Relaxed structures from a DFT study of Sn on As's site at the intrinsic stacking fault on (111) in GaAs (F-43m)

They can include metastable forms, forms that only their symmetry keeps from distorting, and reference structures, such as a clean host or a free molecule. Many lattices were held, and may come from another functional. Learned potentials proposed many of the starting structures, and made any amorphous part.

A periodic cell with the fault and a point defect at one site (95 As, 96 Ga and 1 Sn atoms, charge -1), relaxed in r2SCAN:
192
Lattice="12.0318 -6.9465 0 0 13.8931 0 0 0 26.2312" pbc="T T T"
Ga 4.072 -0.033 0.005
Ga 2.006 3.545 0.005
Ga 11.97 6.914 0.005
As 6.023 -3.472 2.438
As 10.03 -3.474 2.434
As 8.025 -0.004 2.438
As 6.013 3.471 2.433
As 10.021 3.475 2.438
As 8.019 6.942 2.438
As 0.005 6.953 2.438
As 4.009 6.952 2.438
As 2.006 10.425 2.434
As 4.043 -0.017 2.466
As 2.006 3.511 2.466
As 12.001 6.93 2.466
Ga 8.025 -4.634 3.248
Ga 10.033 -1.157 3.249
Ga 2.006 -1.149 3.246
Ga 0.008 2.313 3.246
Ga 4.005 2.312 3.246
Ga 8.019 2.313 3.249
Ga 6.013 5.788 3.249
Ga -0.001 9.268 3.249
Ga 4.014 9.267 3.249
Ga 6.03 -1.164 3.284
Ga 2.007 5.804 3.284
Ga 10.016 5.783 3.285
As 8.025 -4.633 5.711
As 2.007 -1.158 5.711
As 6.03 -1.165 5.738
As 10.031 -1.159 5.711
As 0.001 2.316 5.711
As 4.012 2.315 5.711
As 8.02 2.313 5.711
As 2.007 5.803 5.738
As 6.015 5.787 5.711
As 10.015 5.782 5.738
As 0.001 9.266 5.711
As 4.012 9.265 5.711
Ga 10.03 -5.789 6.531
Ga 4.012 -2.314 6.531
Ga 8.033 -2.322 6.541
Ga 2.007 1.158 6.527
Ga 6.016 1.158 6.532
Ga 10.028 1.158 6.524
Ga 0.003 4.63 6.532
Ga 4.012 4.63 6.532
Ga 8.013 4.625 6.541
Ga 2.007 8.116 6.541
Ga 6.018 8.104 6.524
Ga 0.002 11.579 6.531
As 10.028 -5.789 8.989
As 4.011 -2.316 8.989
As 8.028 -2.32 8.994
As 2.007 1.157 8.986
As 6.017 1.158 8.989
As 10.028 1.157 8.982
As 0.001 4.629 8.989
As 4.013 4.629 8.989
As 8.017 4.627 8.995
As 2.007 8.109 8.994
As 6.017 8.103 8.982
As 0.002 11.577 8.989
Ga 6.017 -3.475 9.807
Ga 10.031 -3.476 9.818
Ga 0.002 -0.001 9.81
Ga 4.012 -0.001 9.811
Ga 8.023 0 9.808
Ga 2.007 3.472 9.811
Ga 6.015 3.471 9.819
Ga 10.029 3.471 9.808
Ga 0.001 6.946 9.807
Ga 4.013 6.946 9.808
Ga 8.022 6.946 9.808
Ga 2.007 10.423 9.818
As 10.027 -3.474 12.283
As 0.001 -0.001 12.278
As 4.01 -0.001 12.279
As 8.022 0.001 12.275
As 12.03 -0.001 12.274
As 2.006 3.472 12.279
As 6.016 3.472 12.283
As 10.028 3.471 12.274
As 4.013 6.945 12.275
As 8.021 6.947 12.275
As 2.006 10.419 12.282
As 6.015 10.417 12.274
Ga 4.012 -2.317 13.105
Ga 8.017 -2.315 13.099
Ga 2.005 1.157 13.109
Ga 6.016 1.155 13.105
Ga 10.026 1.157 13.106
Ga 0.001 4.631 13.105
Ga 4.01 4.631 13.106
Ga 8.025 4.632 13.1
Ga 12.03 4.63 13.105
Ga 2.005 8.099 13.099
Ga 6.016 8.103 13.106
Ga 10.026 8.102 13.105
As 10.026 -5.788 15.568
As 4.01 -2.316 15.568
As 8.013 -2.311 15.562
As 12.03 -2.315 15.568
As 2.005 1.158 15.573
As 6.016 1.158 15.569
As 10.026 1.158 15.571
As 4.011 4.631 15.569
As 8.028 4.636 15.562
As 2.005 8.095 15.561
As 6.015 8.104 15.571
As 0 11.577 15.568
Ga 6.014 -3.473 16.394
Ga 10.017 -3.468 16.378
Ga 4.012 -0.001 16.395
Ga 8.02 0.002 16.394
Ga 2.005 3.475 16.395
Ga 6.024 3.479 16.378
Ga 10.028 3.474 16.394
Ga -0.001 6.945 16.394
Ga 4.011 6.945 16.394
Ga 8.022 6.948 16.394
Ga 12.03 6.946 16.395
Ga 2.005 10.409 16.378
As 6.011 -3.471 18.845
As 10.009 -3.463 18.822
As 0 0.002 18.842
As 4.008 0.002 18.842
As 8.017 0.003 18.845
As 12.03 -0.002 18.845
As 2.004 3.473 18.842
As 6.03 3.483 18.822
As 10.028 3.476 18.845
As 4.01 6.944 18.846
As 8.023 6.95 18.846
As 2.004 10.403 18.821
Ga 12.009 -4.617 19.644
Ga 4.031 2.329 19.644
Ga 2.004 12.711 19.643
Ga 8.018 -4.626 19.665
Ga 6.01 -1.155 19.669
Ga 10.021 -1.156 19.665
Ga 8.022 2.32 19.665
Ga 2.003 5.785 19.669
Ga 6.019 5.79 19.665
Ga 10.029 5.793 19.669
Ga 0.001 9.26 19.665
Ga 4.008 9.26 19.665
As 8.021 -4.628 22.118
As 12.018 -4.622 22.077
As 6.011 -1.154 22.122
As 10.025 -1.157 22.118
As 4.021 2.324 22.076
As 8.018 2.318 22.118
As 2.004 5.786 22.122
As 6.014 5.788 22.118
As 10.029 5.793 22.123
As 0 9.266 22.118
As 4.008 9.265 22.117
As 2.004 12.723 22.076
Ga 10.032 -5.782 22.945
Ga 4.002 -2.31 22.944
Ga 8.018 -2.312 22.94
Ga 12.03 -2.321 22.945
Ga 2.004 1.16 22.862
Ga 6.008 1.164 22.945
Ga 10.026 1.16 22.933
Ga 4.01 4.624 22.945
Ga 8.022 4.634 22.94
Ga 2.004 8.104 22.94
Ga 6.015 8.106 22.933
Ga 0.007 11.584 22.945
As 8.027 -2.317 25.396
As 12.022 -2.274 25.402
As 6.056 1.147 25.402
Sn 2.005 1.159 25.395
As 10.026 1.159 25.388
As 8.015 4.629 25.395
As 12.001 4.605 25.402
As 4.019 4.674 25.402
As 2.005 8.113 25.395
As 6.015 8.106 25.388
As 9.986 8.094 25.402
As 4.04 11.552 25.401
Ga 10.036 -3.477 26.203
Ga 8.044 -0.002 26.205
Ga 12.024 0.024 26.204
Ga 6.006 3.469 26.201
Ga 10.011 3.457 26.205
Ga 7.998 6.945 26.205
Ga 4.019 6.97 26.205
Ga 2.005 10.433 26.202
Ga 6.03 10.404 26.204
